Relaxed structures from a DFT study of an adlayer of NO on Al/Ir-terminated IrAl(110)

They can include metastable forms and reference structures, such as a clean host or a free molecule. Learned potentials proposed many of the starting structures, and made any amorphous part.

A slab (Al32Ir32N12O12), relaxed in rev-vdW-DF2 with the first 32 atoms held:
88
Lattice="10.4141 0 0 -3.4714 9.8185 0 0 0 22.5" pbc="T T F"
Ir 0.868 1.227 6
Al 3.471 1.227 6
Ir 6.075 1.227 6
Al 8.678 1.227 6
Al 0 3.682 6
Ir 2.603 3.682 6
Al 5.207 3.682 6
Ir 7.81 3.682 6
Ir -0.868 6.136 6
Al 1.736 6.136 6
Ir 4.339 6.136 6
Al 6.943 6.136 6
Al -1.736 8.591 6
Ir 0.868 8.591 6
Al 3.471 8.591 6
Ir 6.075 8.591 6
Al 0 0 8.126
Ir 2.603 0 8.126
Al 5.207 0 8.126
Ir 7.81 0 8.126
Ir -0.868 2.455 8.126
Al 1.736 2.455 8.126
Ir 4.339 2.455 8.126
Al 6.943 2.455 8.126
Al -1.736 4.909 8.126
Ir 0.868 4.909 8.126
Al 3.471 4.909 8.126
Ir 6.075 4.909 8.126
Ir -2.603 7.364 8.126
Al 0 7.364 8.126
Ir 2.603 7.364 8.126
Al 5.207 7.364 8.126
Ir 0.894 1.234 10.245
Al 3.471 1.226 10.231
Ir 6.109 1.227 10.234
Al 8.692 1.236 10.249
Al -0.007 3.68 10.244
Al 5.186 3.666 10.223
Al 1.727 6.133 10.218
Al -1.742 8.588 10.246
Ir 0.863 8.614 10.208
Al 3.475 8.573 10.245
Ir 2.586 3.707 10.282
Ir 7.8 3.692 10.267
Ir -0.904 6.122 10.254
Ir 4.338 6.132 10.283
Al 6.924 6.142 10.302
Ir 6.09 8.587 10.273
Al 5.186 0.022 12.331
Al 10.379 0.067 12.335
Ir 4.336 2.401 12.315
Ir 2.534 7.341 12.31
Al 0.002 7.38 12.262
Al 1.794 2.447 12.392
Al 6.999 2.414 12.422
Ir -0.817 2.484 12.373
Ir 5.924 4.772 12.376
Ir 0.736 4.937 12.403
Ir -0.877 9.738 12.407
Ir 4.323 9.73 12.364
Al 8.567 4.872 12.468
Al 5.194 7.319 12.504
Ir -2.583 7.417 12.503
Al 3.36 4.882 12.598
N 5.71 1.865 13.774
N 0.554 1.975 13.808
N 3.113 3.298 13.779
N 8.315 3.317 13.77
N 1.78 8.648 13.831
N -1.953 6.175 13.932
N 3.389 6.353 13.887
N 7.075 8.75 13.875
O 4.566 6.934 14.232
N 2.787 0.129 14.327
N 7.926 0.068 14.259
N 5.868 4.775 14.261
N 0.794 5.01 14.284
O 5.506 1.76 14.966
O 0.404 1.929 15.008
O 3.183 3.019 14.98
O 8.407 3.157 14.991
O 1.912 8.498 15.018
O -2.077 6.254 15.125
O 7.137 8.669 15.076
O 5.507 4.38 15.29
O 0.458 4.648 15.335
O -0.88 9.365 15.321
O 4.222 9.421 15.298

A slab (Al32Ir32N12O12), relaxed in rev-vdW-DF2 with the first 32 atoms held:
88
Lattice="10.4141 0 0 -3.4714 9.8185 0 0 0 22.5" pbc="T T F"
Ir 0.868 1.227 6
Al 3.471 1.227 6
Ir 6.075 1.227 6
Al 8.678 1.227 6
Al 0 3.682 6
Ir 2.603 3.682 6
Al 5.207 3.682 6
Ir 7.81 3.682 6
Ir -0.868 6.136 6
Al 1.736 6.136 6
Ir 4.339 6.136 6
Al 6.943 6.136 6
Al -1.736 8.591 6
Ir 0.868 8.591 6
Al 3.471 8.591 6
Ir 6.075 8.591 6
Al 0 0 8.126
Ir 2.603 0 8.126
Al 5.207 0 8.126
Ir 7.81 0 8.126
Ir -0.868 2.455 8.126
Al 1.736 2.455 8.126
Ir 4.339 2.455 8.126
Al 6.943 2.455 8.126
Al -1.736 4.909 8.126
Ir 0.868 4.909 8.126
Al 3.471 4.909 8.126
Ir 6.075 4.909 8.126
Ir -2.603 7.364 8.126
Al 0 7.364 8.126
Ir 2.603 7.364 8.126
Al 5.207 7.364 8.126
Al 3.485 1.234 10.248
Al 5.194 3.675 10.248
Ir 0.879 1.236 10.253
Ir 6.071 1.212 10.252
Al 8.687 1.238 10.251
Al -0.008 3.671 10.251
Ir 2.607 3.697 10.252
Ir 7.799 3.673 10.253
Ir -0.883 6.127 10.252
Al 1.729 6.14 10.258
Al 6.942 6.135 10.261
Ir 4.345 6.156 10.252
Al -1.735 8.593 10.261
Ir 0.862 8.572 10.252
Al 3.478 8.588 10.258
Ir 6.09 8.601 10.252
Al -0.058 7.371 12.344
Al 5.264 7.356 12.344
Al 0.013 0.052 12.356
Ir 2.68 0.078 12.392
Ir 7.887 0.068 12.391
Al 1.78 2.449 12.375
Ir -0.868 2.455 12.449
Ir 4.339 2.454 12.435
Al 6.898 2.461 12.374
Ir 0.791 4.841 12.391
Ir 5.998 4.832 12.392
Al 3.412 4.947 12.351
Al 8.665 4.857 12.356
Ir -2.604 7.364 12.443
Ir 2.603 7.364 12.433
Al 1.795 9.781 12.351
N 5.203 1.205 13.823
N 3.475 3.704 13.823
N -1.875 6.073 13.844
N 4.05 7.011 13.804
N 1.156 7.717 13.804
N 7.082 8.655 13.844
N 0.603 2.135 13.871
N 8.075 2.775 13.871
N 6.083 4.929 14.347
N 0.851 5.005 14.34
N 4.356 9.723 14.34
N -0.876 9.799 14.348
O 5.194 1.334 15.027
O 3.485 3.575 15.027
O -2.038 6.154 15.038
O 3.941 7.024 15.009
O 1.265 7.706 15.009
O 7.247 8.575 15.038
O 0.45 2.142 15.068
O 8.229 2.768 15.068
O 8.326 0.349 15.299
O 2.89 0.594 15.297
O 5.788 4.316 15.297
O 0.353 4.561 15.299

A slab (Al32Ir32N12O12), relaxed in rev-vdW-DF2 with the first 32 atoms held:
88
Lattice="10.4141 0 0 -3.4714 9.8185 0 0 0 22.5" pbc="T T F"
Ir 0.868 1.227 6
Al 3.471 1.227 6
Ir 6.075 1.227 6
Al 8.678 1.227 6
Al 0 3.682 6
Ir 2.603 3.682 6
Al 5.207 3.682 6
Ir 7.81 3.682 6
Ir -0.868 6.136 6
Al 1.736 6.136 6
Ir 4.339 6.136 6
Al 6.943 6.136 6
Al -1.736 8.591 6
Ir 0.868 8.591 6
Al 3.471 8.591 6
Ir 6.075 8.591 6
Al 0 0 8.126
Ir 2.603 0 8.126
Al 5.207 0 8.126
Ir 7.81 0 8.126
Ir -0.868 2.455 8.126
Al 1.736 2.455 8.126
Ir 4.339 2.455 8.126
Al 6.943 2.455 8.126
Al -1.736 4.909 8.126
Ir 0.868 4.909 8.126
Al 3.471 4.909 8.126
Ir 6.075 4.909 8.126
Ir -2.603 7.364 8.126
Al 0 7.364 8.126
Ir 2.603 7.364 8.126
Al 5.207 7.364 8.126
Al 3.47 1.221 10.245
Ir 6.109 1.224 10.218
Al 8.691 1.231 10.246
Al -0.003 3.672 10.239
Al 5.198 3.675 10.233
Ir 7.798 3.71 10.239
Ir -0.872 6.142 10.241
Al 1.743 6.121 10.222
Al 6.919 6.146 10.238
Al -1.755 8.579 10.25
Ir 0.864 8.603 10.222
Ir 0.876 1.23 10.271
Ir 2.612 3.68 10.277
Ir 4.351 6.118 10.299
Al 3.475 8.568 10.25
Ir 6.071 8.599 10.273
Al 5.187 0.008 12.321
Ir 4.403 2.414 12.324
Al 7.024 2.394 12.338
Ir 0.817 4.864 12.347
Ir 2.558 7.322 12.31
Al -0.025 0.087 12.425
Al 1.791 2.417 12.433
Ir -0.879 2.522 12.366
Ir 6.039 4.802 12.422
Al 8.624 4.983 12.368
Al 0.052 7.328 12.367
Ir 7.782 7.357 12.369
Ir -0.889 9.703 12.374
Ir 4.329 9.735 12.373
Al 5.197 7.329 12.52
Al 3.408 4.831 12.601
N 0.489 1.769 13.766
N 5.815 1.963 13.784
N 3.116 3.206 13.803
N 8.72 3.729 13.834
N -1.156 6.885 13.81
N 1.816 8.64 13.825
N 3.418 6.301 13.86
N 6.983 8.601 13.853
O 4.576 6.9 14.237
N 2.734 0.042 14.287
N 7.949 0.08 14.283
N 6.009 4.777 14.273
N 1 4.962 14.256
O 0.336 1.793 14.986
O 5.626 1.796 14.968
O 3.225 2.904 14.997
O 8.735 3.537 15.026
O -1.322 6.846 15.011
O 7.044 8.432 15.045
O 1.949 8.489 15.012
O 0.795 4.476 15.291
O -0.964 9.396 15.331
O 4.262 9.38 15.302
O 5.791 4.446 15.36

A slab (Al32Ir32N12O12), relaxed in rev-vdW-DF2 with the first 32 atoms held:
88
Lattice="10.4141 0 0 -3.4714 9.8185 0 0 0 22.5" pbc="T T F"
Ir 0.868 1.227 6
Al 3.471 1.227 6
Ir 6.075 1.227 6
Al 8.678 1.227 6
Al 0 3.682 6
Ir 2.603 3.682 6
Al 5.207 3.682 6
Ir 7.81 3.682 6
Ir -0.868 6.136 6
Al 1.736 6.136 6
Ir 4.339 6.136 6
Al 6.943 6.136 6
Al -1.736 8.591 6
Ir 0.868 8.591 6
Al 3.471 8.591 6
Ir 6.075 8.591 6
Al 0 0 8.126
Ir 2.603 0 8.126
Al 5.207 0 8.126
Ir 7.81 0 8.126
Ir -0.868 2.455 8.126
Al 1.736 2.455 8.126
Ir 4.339 2.455 8.126
Al 6.943 2.455 8.126
Al -1.736 4.909 8.126
Ir 0.868 4.909 8.126
Al 3.471 4.909 8.126
Ir 6.075 4.909 8.126
Ir -2.603 7.364 8.126
Al 0 7.364 8.126
Ir 2.603 7.364 8.126
Al 5.207 7.364 8.126
Ir 6.096 1.206 10.236
Al 8.707 1.236 10.246
Al 3.496 1.263 10.228
Al -0.007 3.665 10.234
Al 5.193 3.686 10.212
Ir 7.794 3.677 10.228
Ir -0.892 6.128 10.245
Al 6.925 6.136 10.229
Ir 0.848 8.599 10.23
Al 3.483 8.577 10.249
Ir 0.889 1.222 10.282
Ir 2.594 3.697 10.271
Al 1.732 6.149 10.251
Ir 4.348 6.15 10.282
Al -1.745 8.593 10.291
Ir 6.099 8.588 10.29
Al 8.692 4.819 12.348
Al -0.134 7.396 12.314
Al 1.861 9.763 12.333
Al 0.105 0.021 12.439
Ir 7.939 0.035 12.382
Ir 2.787 0.126 12.376
Al 6.913 2.411 12.367
Ir 4.382 2.475 12.364
Ir 9.515 2.456 12.411
Ir 0.801 4.841 12.366
Ir 6.054 4.776 12.379
Al 3.461 4.873 12.444
Ir 2.498 7.326 12.37
Al 5.14 7.355 12.445
Al 1.701 2.463 12.466
Ir 7.735 7.224 12.485
N 5.355 1.247 13.766
N 0.37 1.567 13.796
N 3.439 6.251 13.831
N 1.09 7.666 13.77
N 8.082 2.748 13.874
N 2.994 2.942 13.855
N -1.898 5.965 13.895
N 7.158 8.529 13.878
N 5.981 4.753 14.241
O 4.617 6.877 14.158
N 2.768 0.012 14.263
N 0.95 4.912 14.267
N 4.458 9.646 14.264
O 5.362 1.395 14.976
O 0.261 1.64 15.02
O 1.285 7.748 14.96
O 8.253 2.763 15.066
O 3.196 2.912 15.051
O -1.831 6.123 15.086
O 7.294 8.465 15.073
O 8.327 0.141 15.311
O 3.099 0.363 15.323
O 5.718 4.305 15.276
O 0.635 4.388 15.259

A slab (Al32Ir32N14O14), relaxed in rev-vdW-DF2 with the first 32 atoms held:
92
Lattice="10.4141 0 0 -3.4714 9.8185 0 0 0 22.5" pbc="T T F"
Ir 0.868 1.227 6
Al 3.471 1.227 6
Ir 6.075 1.227 6
Al 8.678 1.227 6
Al 0 3.682 6
Ir 2.603 3.682 6
Al 5.207 3.682 6
Ir 7.81 3.682 6
Ir -0.868 6.136 6
Al 1.736 6.136 6
Ir 4.339 6.136 6
Al 6.943 6.136 6
Al -1.736 8.591 6
Ir 0.868 8.591 6
Al 3.471 8.591 6
Ir 6.075 8.591 6
Al 0 0 8.126
Ir 2.603 0 8.126
Al 5.207 0 8.126
Ir 7.81 0 8.126
Ir -0.868 2.455 8.126
Al 1.736 2.455 8.126
Ir 4.339 2.455 8.126
Al 6.943 2.455 8.126
Al -1.736 4.909 8.126
Ir 0.868 4.909 8.126
Al 3.471 4.909 8.126
Ir 6.075 4.909 8.126
Ir -2.603 7.364 8.126
Al 0 7.364 8.126
Ir 2.603 7.364 8.126
Al 5.207 7.364 8.126
Ir 0.858 1.231 10.241
Al 3.453 1.232 10.234
Ir 6.065 1.23 10.241
Al 8.66 1.232 10.234
Al 0.011 3.693 10.217
Ir 2.613 3.687 10.247
Al 5.218 3.693 10.217
Ir 7.82 3.687 10.246
Al 1.739 6.143 10.239
Al 6.946 6.143 10.239
Ir -0.877 6.143 10.264
Ir 4.33 6.143 10.263
Al -1.754 8.605 10.277
Ir 0.843 8.591 10.266
Al 3.453 8.604 10.277
Ir 6.05 8.591 10.267
Ir -0.798 2.459 12.273
Ir 4.409 2.459 12.273
Ir 0.909 4.881 12.32
Ir 6.116 4.88 12.32
Ir 2.542 0.059 12.403
Al 5.132 0.053 12.412
Ir 7.749 0.059 12.403
Al 10.339 0.053 12.412
Al -1.764 5 12.409
Al 3.443 5 12.409
Al -0.043 7.316 12.391
Al 5.165 7.316 12.39
Ir 2.51 7.492 12.436
Ir 7.717 7.492 12.436
Al 1.747 2.443 12.456
Al 6.954 2.443 12.454
N -0.48 5.801 13.676
N 4.727 5.801 13.676
N -0.219 8.601 13.821
N 4.989 8.601 13.821
N 3.736 3.536 13.877
N 8.942 3.537 13.877
N 1.748 3.904 13.953
N 6.956 3.902 13.953
N 1.739 1.33 14.164
N 6.947 1.328 14.163
N 0.122 0.765 14.254
N 5.329 0.767 14.253
N 2.387 7.394 14.316
N 7.593 7.394 14.316
O -0.343 5.82 14.906
O 4.865 5.819 14.906
O -1.128 3.537 15.022
O 4.079 3.537 15.022
O -0.302 8.668 15.021
O 4.905 8.667 15.021
O 1.563 4.098 15.115
O 6.769 4.095 15.115
O 2.254 1.408 15.245
O 7.462 1.406 15.244
O 4.875 0.822 15.345
O 10.084 0.819 15.347
O -2.702 7.89 15.361
O 2.506 7.89 15.361

A slab (Al32Ir32N14O14), relaxed in rev-vdW-DF2 with the first 32 atoms held:
92
Lattice="10.4141 0 0 -3.4714 9.8185 0 0 0 22.5" pbc="T T F"
Ir 0.868 1.227 6
Al 3.471 1.227 6
Ir 6.075 1.227 6
Al 8.678 1.227 6
Al 0 3.682 6
Ir 2.603 3.682 6
Al 5.207 3.682 6
Ir 7.81 3.682 6
Ir -0.868 6.136 6
Al 1.736 6.136 6
Ir 4.339 6.136 6
Al 6.943 6.136 6
Al -1.736 8.591 6
Ir 0.868 8.591 6
Al 3.471 8.591 6
Ir 6.075 8.591 6
Al 0 0 8.126
Ir 2.603 0 8.126
Al 5.207 0 8.126
Ir 7.81 0 8.126
Ir -0.868 2.455 8.126
Al 1.736 2.455 8.126
Ir 4.339 2.455 8.126
Al 6.943 2.455 8.126
Al -1.736 4.909 8.126
Ir 0.868 4.909 8.126
Al 3.471 4.909 8.126
Ir 6.075 4.909 8.126
Ir -2.603 7.364 8.126
Al 0 7.364 8.126
Ir 2.603 7.364 8.126
Al 5.207 7.364 8.126
Ir 0.909 1.219 10.235
Al 8.674 1.197 10.219
Al 0.017 3.702 10.222
Al 5.203 3.677 10.227
Ir 7.83 3.665 10.244
Al 1.707 6.13 10.213
Ir 4.333 6.132 10.217
Al 6.941 6.119 10.238
Al 3.476 8.595 10.213
Ir 6.085 8.577 10.237
Ir 6.064 1.225 10.316
Al 3.48 1.252 10.269
Ir 2.605 3.698 10.268
Ir -0.871 6.137 10.29
Al -1.744 8.593 10.266
Ir 0.819 8.639 10.288
Ir 9.533 2.454 12.227
Ir 2.649 7.313 12.207
Ir 6.061 4.874 12.279
Ir 7.728 7.331 12.341
Ir 2.567 0.08 12.431
Al 1.722 2.517 12.368
Ir 4.339 2.527 12.413
Al 6.977 2.493 12.446
Ir 0.841 4.935 12.415
Al 5.156 7.308 12.449
Al -0.014 7.401 12.389
Al -3.45 9.794 12.366
Ir 4.414 9.756 12.353
Al 8.672 4.808 12.496
Al 3.479 5.015 12.456
Al 1.798 9.772 12.465
N 7.409 3.965 13.818
N 4.939 5.871 13.832
N 7.231 1.177 13.87
N 5.033 1.279 13.892
N 2.072 8.279 13.88
N -0.04 8.768 13.902
N 1.736 1.241 13.99
N -0.194 1.673 13.962
N 1.622 3.811 13.993
N 3.592 3.755 13.985
N -1.948 6.19 13.951
N 0.029 6.17 13.97
N 5.257 8.459 14.111
N 6.935 8.771 14.094
O 7.2 4.019 15.015
O 5.105 5.725 15.019
O 2.195 8.032 15.037
O 7.426 1.097 15.052
O 2.026 1.206 15.145
O 4.831 1.316 15.075
O -0.477 1.922 15.085
O 3.954 3.7 15.127
O 1.287 3.854 15.139
O 0.364 6.142 15.118
O 8.081 6.226 15.087
O -0.167 8.822 15.09
O 4.785 8.444 15.209
O -2.971 8.74 15.178

A slab (Al32Ir32N14O14), relaxed in rev-vdW-DF2 with the first 32 atoms held:
92
Lattice="10.4141 0 0 -3.4714 9.8185 0 0 0 22.5" pbc="T T F"
Ir 0.868 1.227 6
Al 3.471 1.227 6
Ir 6.075 1.227 6
Al 8.678 1.227 6
Al 0 3.682 6
Ir 2.603 3.682 6
Al 5.207 3.682 6
Ir 7.81 3.682 6
Ir -0.868 6.136 6
Al 1.736 6.136 6
Ir 4.339 6.136 6
Al 6.943 6.136 6
Al -1.736 8.591 6
Ir 0.868 8.591 6
Al 3.471 8.591 6
Ir 6.075 8.591 6
Al 0 0 8.126
Ir 2.603 0 8.126
Al 5.207 0 8.126
Ir 7.81 0 8.126
Ir -0.868 2.455 8.126
Al 1.736 2.455 8.126
Ir 4.339 2.455 8.126
Al 6.943 2.455 8.126
Al -1.736 4.909 8.126
Ir 0.868 4.909 8.126
Al 3.471 4.909 8.126
Ir 6.075 4.909 8.126
Ir -2.603 7.364 8.126
Al 0 7.364 8.126
Ir 2.603 7.364 8.126
Al 5.207 7.364 8.126
Al 3.478 1.246 10.21
Al 5.201 3.662 10.21
Al 1.723 6.145 10.23
Ir 4.345 6.131 10.228
Al 6.958 6.144 10.222
Al -1.751 8.584 10.221
Ir 0.863 8.596 10.228
Al 3.484 8.582 10.231
Ir 6.094 1.216 10.29
Al 8.675 1.208 10.271
Ir 0.827 1.262 10.265
Ir 7.851 3.648 10.265
Al 0.003 3.702 10.271
Ir 2.585 3.692 10.291
Ir -0.873 6.148 10.268
Ir 6.08 8.58 10.268
Ir 6.021 4.916 12.214
Ir -0.813 9.81 12.213
Ir 2.604 7.362 12.275
Ir -0.868 2.457 12.424
Al 1.758 2.452 12.435
Ir 4.34 2.454 12.382
Al 6.921 2.456 12.434
Al 8.64 4.93 12.376
Ir 0.839 5.009 12.41
Al 3.47 4.967 12.411
Ir -2.603 7.364 12.403
Ir 4.367 9.719 12.41
Al -3.433 9.8 12.376
Al 1.737 9.759 12.412
Al 5.209 7.244 12.485
Al 0.001 7.485 12.486
N 3.876 6.419 13.803
N 1.343 8.305 13.804
N 2.017 0.968 13.875
N 5.013 1.19 13.896
N 7.179 1.158 13.897
N -0.034 1.309 13.934
N 8.712 3.605 13.936
N 3.667 3.719 13.894
N 1.499 3.751 13.896
N 6.666 3.941 13.876
N -1.847 6.164 14.004
N 0.068 6.217 14.03
N 5.141 8.512 14.029
N 7.053 8.566 14.004
O 2.265 0.742 15.021
O 6.413 4.168 15.021
O 3.659 6.465 14.996
O 1.561 8.255 14.997
O 7.41 1.134 15.075
O 4.802 1.256 15.071
O -0.231 1.361 15.109
O 8.913 3.553 15.11
O 3.878 3.654 15.07
O 1.27 3.775 15.074
O 8.165 6.187 15.13
O -2.958 8.544 15.13
O 0.472 6.176 15.156
O 4.737 8.551 15.156

A slab (Al32Ir32N16O16), relaxed in rev-vdW-DF2 with the first 32 atoms held:
96
Lattice="10.4141 0 0 -3.4714 9.8185 0 0 0 22.5" pbc="T T F"
Ir 0.868 1.227 6
Al 3.471 1.227 6
Ir 6.075 1.227 6
Al 8.678 1.227 6
Al 0 3.682 6
Ir 2.603 3.682 6
Al 5.207 3.682 6
Ir 7.81 3.682 6
Ir -0.868 6.136 6
Al 1.736 6.136 6
Ir 4.339 6.136 6
Al 6.943 6.136 6
Al -1.736 8.591 6
Ir 0.868 8.591 6
Al 3.471 8.591 6
Ir 6.075 8.591 6
Al 0 0 8.126
Ir 2.603 0 8.126
Al 5.207 0 8.126
Ir 7.81 0 8.126
Ir -0.868 2.455 8.126
Al 1.736 2.455 8.126
Ir 4.339 2.455 8.126
Al 6.943 2.455 8.126
Al -1.736 4.909 8.126
Ir 0.868 4.909 8.126
Al 3.471 4.909 8.126
Ir 6.075 4.909 8.126
Ir -2.603 7.364 8.126
Al 0 7.364 8.126
Ir 2.603 7.364 8.126
Al 5.207 7.364 8.126
Al 3.477 1.207 10.227
Ir 6.082 1.204 10.25
Al -0.007 3.704 10.227
Al 5.213 3.657 10.249
Ir 7.803 3.704 10.247
Al 1.742 6.117 10.227
Ir 4.347 6.113 10.249
Al -1.743 8.613 10.227
Al 3.477 8.567 10.249
Ir 6.067 8.613 10.247
Ir 0.86 1.249 10.275
Al 8.673 1.25 10.251
Ir 2.611 3.662 10.275
Ir -0.876 6.158 10.274
Al 6.937 6.159 10.251
Ir 0.875 8.572 10.275
Ir 2.601 0.005 12.386
Al -0.027 0.095 12.378
Ir 4.388 2.332 12.371
Al 1.733 2.459 12.365
Al 6.943 2.45 12.363
Ir 9.494 2.58 12.368
Al 3.5 4.816 12.375
Ir 0.865 4.914 12.386
Ir 6.08 4.902 12.351
Al -1.763 5.004 12.378
Ir 2.652 7.241 12.371
Al -0.002 7.368 12.365
Al 5.208 7.359 12.363
Ir 7.759 7.489 12.368
Al 1.764 9.725 12.375
Ir 4.344 9.811 12.352
N 1.881 1.198 13.896
N -0.187 1.437 13.904
N 3.655 3.485 13.902
N 1.587 3.723 13.895
N 0.145 6.107 13.896
N -1.921 6.347 13.904
N 1.918 8.393 13.902
N -0.15 8.632 13.895
N 5.218 1.106 13.999
N 7.021 1.181 13.983
N 6.885 3.693 13.996
N 8.655 3.818 14.012
N 3.482 6.015 13.999
N 5.285 6.09 13.983
N 5.148 8.602 13.995
N 6.92 8.727 14.012
O 4.815 1.111 15.124
O 2.084 1.151 15.07
O 7.423 1.155 15.11
O -0.352 1.528 15.081
O 3.817 3.398 15.08
O 6.461 3.707 15.116
O -1.339 3.818 15.131
O 1.388 3.773 15.07
O 3.08 6.021 15.124
O 0.35 6.06 15.07
O 5.688 6.065 15.11
O -2.087 6.437 15.081
O 2.081 8.306 15.08
O 4.726 8.616 15.115
O -3.076 8.726 15.131
O -0.349 8.682 15.07
